Relaxed structures: amorphous Si53B47 oxynitride with 10% N

A learned potential made each cell by melting and quenching, and DFT then relaxed it at 0 K.

A cell of the glass, with its volume free (B18N6O58Si20), relaxed in r2SCAN+rVV10:
102
Lattice="11.0979 0 0 0 11.0979 0 0 0 11.0979" pbc="T T T"
Si 0.04 1.241 0.071
Si 8.594 3.174 0.078
Si 5.43 7.564 0.12
O 9.91 2.277 0.188
O 1.366 2.133 0.481
B 6.998 1.016 0.571
O 7.3 2.318 0.605
O 11.088 8.223 0.611
Si 5.265 10.291 0.608
O 8.541 4.459 1.029
O 5.957 8.881 0.98
O 3.637 9.954 1.007
O 5.234 6.401 1.219
O 10.882 0.204 1.313
O 5.906 0.501 1.289
O 10.424 6.154 1.513
B 10.67 7.479 1.672
B 1.726 2.457 1.762
O 2.248 3.706 2.022
Si 9.173 5.383 2.177
B 3.412 4.119 2.584
O 1.618 9.258 2.607
Si 3.185 9.395 2.597
O 4.417 3.2 2.734
O 8.079 6.466 2.655
O 3.814 7.957 2.737
Si 0.031 0.741 2.82
O 1.465 1.563 2.802
Si 4.695 6.598 2.754
O 10.504 8.048 2.905
O 3.627 5.409 3.003
O 10.055 1.882 3.217
B 7.329 7.4 3.286
O 9.697 4.472 3.398
O 7.832 8.689 3.4
Si 0.38 9.085 3.65
O 3.695 10.469 3.646
O 6.331 1.791 3.704
N 6.007 6.94 3.817
O 10.963 10.61 3.845
O 8.114 11.038 4.039
Si 4.973 2.564 4.091
B 7.444 9.823 4.067
Si 9.837 3.105 4.23
Si 7.487 1.311 4.754
O 3.855 1.628 4.79
O 6.275 9.741 4.787
Si 3.481 0.099 5.104
N 8.411 2.731 5.119
O 0.765 8.439 5.068
O 5.265 3.709 5.209
B 5.929 6.993 5.251
O 11.013 3.29 5.351
B 5.855 10.642 5.716
O 2.023 10.997 5.713
O 4.813 6.589 5.944
O 8.718 5.44 5.971
O 7.028 7.396 5.971
N 6.646 0.679 6.116
O 4.551 10.529 6.143
O 9.55 8.053 6.228
Si 8.364 3.891 6.422
Si 0.032 8.399 6.535
Si 8.441 6.931 6.587
B 10.94 3.526 6.705
Si 5.398 3.667 6.822
B 1.577 10.679 6.985
O 6.954 3.966 7.176
B 4.634 6.156 7.234
O 0.502 7.035 7.334
N 0.469 9.82 7.33
B 6.156 1.253 7.367
O 5.162 2.194 7.449
N 9.677 3.481 7.433
O 0.971 3.925 7.373
O 4.499 4.817 7.5
O 2.093 0.03 8.165
B 1.5 6.811 8.229
O 8.291 6.876 8.208
O 4.617 7.007 8.303
O 6.745 0.803 8.5
O 2.423 7.783 8.49
B 0.792 4.567 8.577
B 9.672 3.767 8.842
O 1.611 5.621 8.892
O 7.474 9.318 8.949
B 3.654 7.587 9.056
Si 0.859 10.249 9.062
O 10.838 4.256 9.404
Si 7.881 7.807 9.461
O 10.788 9.111 9.545
Si 6.861 10.688 9.52
O 8.543 3.605 9.607
O 0.15 0.5 9.767
O 5.327 10.468 10.098
O 6.579 7.154 10.183
O 2.033 9.754 10.274
N 3.929 8.069 10.412
O 9.055 7.87 10.562
B 10.334 8.419 10.588
O 7.674 0.135 10.828
B 3.061 9.169 10.779

A cell of the glass, with its volume free (B17N7O55Si20), relaxed in r2SCAN+rVV10:
99
Lattice="10.9583 0 0 0 10.9583 0 0 0 10.9583" pbc="T T T"
Si 6.685 5.303 0.007
O 7.816 4.155 0.229
O 4.597 2.277 0.503
O 10.134 3.918 0.456
B 1.84 1.036 0.564
O 5.251 4.867 0.574
O 7.139 1.6 0.815
O 7.365 6.558 0.788
Si 4.091 3.771 0.895
O 2.029 7.834 0.927
O 1.486 0.838 1.892
O 7.564 8.936 1.875
B 6.877 1.654 2.141
Si 10.334 3.916 2.061
Si 7.396 7.341 2.188
O 0.641 2.992 2.342
B 1.918 7.881 2.281
O 3.645 3.774 2.444
O 10.635 5.446 2.528
O 5.088 9.527 2.593
B 0.81 1.695 2.739
O 6.363 2.773 2.699
O 0.615 8.21 2.713
O 5.9 7.082 2.805
Si 6.676 9.895 2.824
O 6.968 0.506 2.862
O 9.006 3.37 2.89
O 8.591 6.917 3.217
N 2.973 7.674 3.252
Si 4.68 8.086 3.262
B 0.056 8.992 3.572
B 3.733 3.368 3.741
Si 9.865 6.093 3.806
O 0.27 1.33 3.931
B 6.186 3.263 3.961
B 8.567 3.902 4.084
O 2.656 2.89 4.417
O 4.918 3.422 4.441
O 7.008 9.465 4.358
N 10.378 9.754 4.383
N 7.31 3.703 4.733
O 9.329 4.855 4.702
B 3.17 7.476 4.761
O 10.877 6.779 4.873
N 4.542 7.94 4.952
Si 0.074 0.157 5.054
B 6.703 10.486 5.219
O 1.183 4.48 5.289
B 1.806 3.276 5.427
O 5.387 10.692 5.546
O 7.661 0.394 5.62
O 6.03 5.856 5.749
O 1.534 10.884 5.749
Si 0.945 5.973 5.863
N 2.467 6.812 5.851
Si 6.948 4.609 6.187
Si 5.506 7.328 6.205
O 10.13 0.729 6.298
B 4.968 0.578 6.531
O 3.75 1.115 6.499
O 1.573 2.465 6.508
Si 2.185 0.972 6.795
O 6.767 8.181 6.786
Si 8.661 0.483 6.88
O 6.213 3.5 7.119
O 8.109 5.279 7.137
B 3.246 6.496 7.075
O 0.377 5.838 7.398
O 4.428 7.094 7.392
O 5.808 0.885 7.569
O 8.479 10.053 7.72
O 8.217 1.779 7.772
O 2.826 5.507 7.922
Si 6.656 2.208 7.963
Si 7.517 8.8 8.091
O 1.994 0.417 8.308
Si 1.368 5.384 8.638
Si 8.163 5.861 8.639
N 8.541 7.565 8.777
O 4.087 9.898 8.986
O 6.378 9.247 9.134
O 1.181 3.882 9.226
O 6.708 5.666 9.376
Si 2.57 10.329 9.413
O 6.311 2.516 9.496
O 9.28 5.047 9.513
O 1.734 8.957 9.484
B 5.346 10.075 9.476
B 9.505 7.89 9.734
O 1.299 6.401 9.865
B 1.813 3.364 10.328
O 5.576 0.092 10.397
Si 1.089 7.865 10.512
N 10.391 8.137 10.631
B 9.075 4.356 10.688
Si 5.892 1.612 10.755
O 1.479 2.131 10.793
O 2.507 0.019 10.901
O 2.813 4.104 10.924

A cell of the glass, with its volume free (B18N6O58Si20), relaxed in r2SCAN+rVV10:
102
Lattice="11.0454 0 0 0 11.0454 0 0 0 11.0454" pbc="T T T"
Si 0.577 1.744 0.142
O 6.9 2.328 0.099
O 7.988 7.896 0.255
N 5.65 9.546 0.412
Si 7.654 6.349 0.615
O 6.077 6.205 0.705
B 4.731 6.299 0.68
O 0.969 9.242 0.99
Si 4.17 3.753 1.103
O 1.534 6.787 1.101
B 6.165 2.156 1.23
Si 8.827 8.963 1.174
O 3.976 5.332 1.251
O 0.901 1.572 1.735
O 5.57 3.301 1.742
Si 6.245 10.301 1.748
N 5.866 0.929 1.846
O 2.913 3.169 1.866
Si 1.776 8.179 1.907
O 8.4 6.026 2.023
O 7.808 9.894 2.017
O 3.179 8.938 2.129
O 9.728 8.022 2.172
B 9.546 6.667 2.443
Si 2.118 2.069 2.707
B 4.378 8.851 2.766
O 4.861 7.566 2.968
O 3.231 0.959 3.143
O 10.482 5.935 3.108
N 5.168 9.997 3.11
Si 4.831 0.633 3.214
O 1.339 7.762 3.415
O 1.538 2.913 3.96
Si 0.692 6.404 4.031
B 5.481 7.002 4.043
O 1.801 5.255 4.304
O 5.569 1.375 4.448
B 2.304 3.98 4.384
O 5.067 5.763 4.395
O 6.5 7.606 4.748
O 7.925 1.878 4.813
O 3.587 3.716 4.834
B 6.696 1.419 5.212
O 0.032 6.85 5.435
Si 4.724 4.668 5.511
B 8.837 2.483 5.653
O 10.106 1.982 5.827
O 6.149 4.006 6.012
B 6.495 7.771 6.097
O 8.518 3.661 6.291
B 0.344 7.827 6.307
O 6.622 0.957 6.503
B 7.386 4.396 6.527
O 1.326 1.71 6.57
O 5.274 7.926 6.722
O 10.419 8.698 6.75
O 3.979 1.225 6.777
B 11.033 1.916 6.834
O 4.025 5.309 6.807
O 7.667 7.788 6.817
O 1.589 7.929 6.874
O 7.545 5.51 7.323
Si 2.5 0.981 7.423
Si 5.367 0.755 7.491
B 8.182 6.728 7.517
O 2.088 10.467 7.472
O 5.178 10.253 7.857
B 3.635 5.044 8.068
Si 4.885 8.708 8.076
Si 1.873 8.994 8.086
O 10.687 1.982 8.161
Si 10.048 8.568 8.326
O 2.842 3.975 8.385
N 9.301 6.974 8.449
O 3.356 8.523 8.615
O 9.002 9.768 8.667
O 2.772 1.468 8.948
O 5.779 1.515 8.868
O 8.222 2.484 8.939
O 10.115 4.355 9.024
O 4.103 5.896 9.034
Si 9.78 2.788 9.228
N 0.518 8.937 9.196
O 5.902 8.215 9.271
Si 2.818 2.926 9.629
Si 9.645 5.77 9.636
Si 7.143 1.592 9.746
O 1.97 6.373 9.869
B 3.334 6.547 9.95
B 8.784 10.298 9.907
O 7.76 0.125 10.058
B 5.813 8.818 10.433
O 0.842 0.295 10.501
O 8.29 5.444 10.487
O 1.492 2.938 10.554
O 4.08 3.251 10.594
O 10.129 2.228 10.733
O 10.779 6.319 10.677
Si 0.287 9.827 10.699
B 1.074 6.496 10.9
O 4.019 7.201 10.957
N 9.648 9.873 11.024

A cell of the glass, with its volume free (B17N7O55Si20), relaxed in r2SCAN+rVV10:
99
Lattice="11.0029 0 0 0 11.0029 0 0 0 11.0029" pbc="T T T"
Si 3.14 2.337 0.05
O 0.357 0.823 0.136
O 8.819 8.268 0.073
O 2.23 3.672 0.236
N 4.548 7.541 0.282
O 4.309 10.384 0.254
O 9.467 3.042 0.359
O 5.953 5.709 0.373
O 2.362 6.117 1.114
B 5.584 6.887 1.094
O 6.637 9.622 1.085
O 10.427 9.745 1.432
O 2.009 10.199 1.376
Si 0.547 10.872 1.421
Si 1.822 4.618 1.497
N 3.396 1.566 1.589
Si 9.498 8.46 1.552
Si 3.492 10.822 1.593
Si 9.688 3.883 1.703
N 0.168 4.775 1.766
O 8.963 5.372 1.768
B 10.252 5.917 1.83
O 10.502 7.238 1.932
B 7.018 8.614 1.916
O 6.299 7.442 2.082
O 8.24 8.661 2.546
O 2.642 3.955 2.738
O 0.36 0.709 2.782
O 4.058 10.179 2.948
Si 3.513 2.592 2.982
O 9.425 2.973 2.983
O 5.025 3.039 3.337
B 8.724 2.163 3.82
O 7.401 2.322 4.051
B 4.553 9.717 4.145
O 2.892 1.756 4.225
O 6.781 4.909 4.179
Si 10.814 0.402 4.27
Si 6.239 3.41 4.348
O 9.38 1.139 4.436
O 5.768 10.229 4.528
O 10.571 9.824 4.586
O 5.653 6.881 4.842
B 6.754 6.103 4.87
O 3.93 8.746 4.882
B 1.913 1.891 5.161
O 0.905 0.995 5.29
O 7.86 6.496 5.566
B 6.306 10.798 5.64
B 10.084 9.407 5.805
O 5.779 3.224 5.889
Si 4.645 7.628 5.889
O 7.617 10.523 5.916
O 1.896 2.958 6.019
O 9.886 8.082 6.021
O 5.543 0.632 6.418
B 8.594 0.185 6.622
N 3.803 6.497 6.72
Si 8.771 7.131 6.721
N 9.827 10.455 6.827
Si 5.34 2.124 6.978
O 5.522 8.566 6.962
O 8.377 1.442 7.074
B 2.729 3.184 7.062
O 3.78 2.37 7.301
O 8.652 3.731 7.527
O 9.487 5.951 7.52
O 7.966 8.074 7.804
N 2.344 4.282 7.949
B 9.635 4.64 7.889
Si 2.884 5.924 7.877
B 8.637 2.43 7.971
O 1.494 6.71 8.166
Si 6.422 8.246 8.249
O 0.875 9.305 8.172
B 1.006 4.236 8.304
Si 10.665 10.405 8.298
O 6.121 2.357 8.375
N 10.773 4.209 8.606
O 0.399 0.769 8.762
O 6.05 6.756 8.862
Si 0.959 7.936 9.015
O 8.855 2.105 9.283
O 6.147 9.3 9.453
O 9.664 9.852 9.489
O 3.576 6.035 9.593
O 10.502 7.613 9.618
B 1.017 1.026 9.954
O 2.325 1.442 9.962
Si 6.034 2.195 9.98
B 9.62 8.588 10.009
Si 5.153 6.381 10.102
O 1.983 8.095 10.291
O 6.347 0.679 10.429
O 4.582 2.74 10.438
B 8.522 2.771 10.428
O 7.204 3.097 10.661
Si 5.852 10.188 10.791
Si 2.968 7.059 10.989

A cell of the glass, with its volume free (B18N6O58Si20), relaxed in r2SCAN+rVV10:
102
Lattice="11.1236 0 0 0 11.1236 0 0 0 11.1236" pbc="T T T"
O 7.867 10.62 0.176
O 1.944 4.585 0.343
B 8.085 6.82 0.34
O 4.706 9.531 0.414
N 2.765 7.48 0.536
O 1.986 10.705 0.523
B 2.738 3.491 0.608
B 4.806 10.921 0.635
Si 10.313 8.372 0.716
B 5.624 3.828 0.92
O 0.361 7.29 0.899
Si 9.83 1.771 1.233
O 5.576 5.099 1.447
B 1.638 7.16 1.372
Si 3.835 8.541 1.384
O 7.36 7.055 1.485
B 7.968 11.088 1.472
N 4.002 0.464 1.595
O 8.354 1.26 1.689
O 5.558 2.764 1.756
O 10.144 3.261 1.792
O 10.882 0.747 1.885
O 2.975 3.057 1.878
B 2.676 10.815 1.853
Si 5.991 6.473 2.11
O 4.884 7.595 2.221
O 9.863 8.693 2.244
Si 4.198 1.996 2.277
O 2.963 9.458 2.357
N 7.825 10.123 2.53
O 1.814 6.719 2.644
O 1.899 0.384 2.848
B 8.672 8.985 2.789
O 10.421 5.629 2.922
B 0.582 0.55 2.98
O 8.101 4.181 3.034
Si 9.738 4.154 3.055
Si 0.757 5.992 3.596
O 6.404 6.124 3.733
B 7.301 9.82 3.836
O 4.387 1.986 3.893
O 1.402 4.554 4.032
N 8.018 8.486 4.018
O 0.033 0.509 4.26
Si 7.222 4.677 4.277
O 10.181 3.526 4.492
O 6.495 10.564 4.586
Si 7.5 7.131 4.807
O 6.263 3.601 4.929
O 0.543 6.857 4.957
Si 0.556 3.709 5.141
Si 5.145 2.399 5.24
O 8.205 5.675 5.151
B 0.584 0.994 5.406
O 1.159 2.262 5.403
B 6.237 10.981 5.88
O 5.857 1.165 6.011
O 6.737 7.56 6.111
O 4.061 3 6.265
Si 0.978 6.274 6.405
O 0.55 4.679 6.455
O 0.54 0.36 6.617
O 2.576 6.445 6.627
O 6.41 10.119 6.896
O 5.101 6.028 7.275
Si 6.377 6.971 7.574
O 0.218 7.05 7.593
O 3.467 9.951 7.579
Si 3.512 2.918 7.78
Si 3.585 5.936 7.787
O 2.233 1.971 7.948
Si 0.84 1.163 8.016
O 7.486 5.943 8.146
O 10.698 2.166 8.238
O 3.125 4.445 8.191
B 6.452 9.663 8.179
B 2.751 9.466 8.442
O 6.239 8.315 8.471
O 4.729 2.513 8.786
B 0.025 6.452 8.821
O 9.891 6.113 9.137
O 3.619 6.893 9.097
O 8.812 3.776 9.191
O 6.851 10.494 9.165
O 0.872 0.187 9.287
Si 8.491 5.363 9.261
N 1.964 8.957 9.463
Si 10.169 2.938 9.553
N 1.128 6.172 9.73
O 0.21 3.936 10.032
Si 2.368 7.365 10.01
B 4.597 2.968 10.066
B 1.102 4.885 10.408
Si 1.145 10.195 10.419
B 6.816 10.864 10.46
O 9.896 1.872 10.745
O 3.365 2.868 10.668
O 5.608 3.664 10.683
O 7.837 5.711 10.721
O 10.84 9.58 10.927
O 5.741 0.437 10.981
O 9.044 7.707 11.107
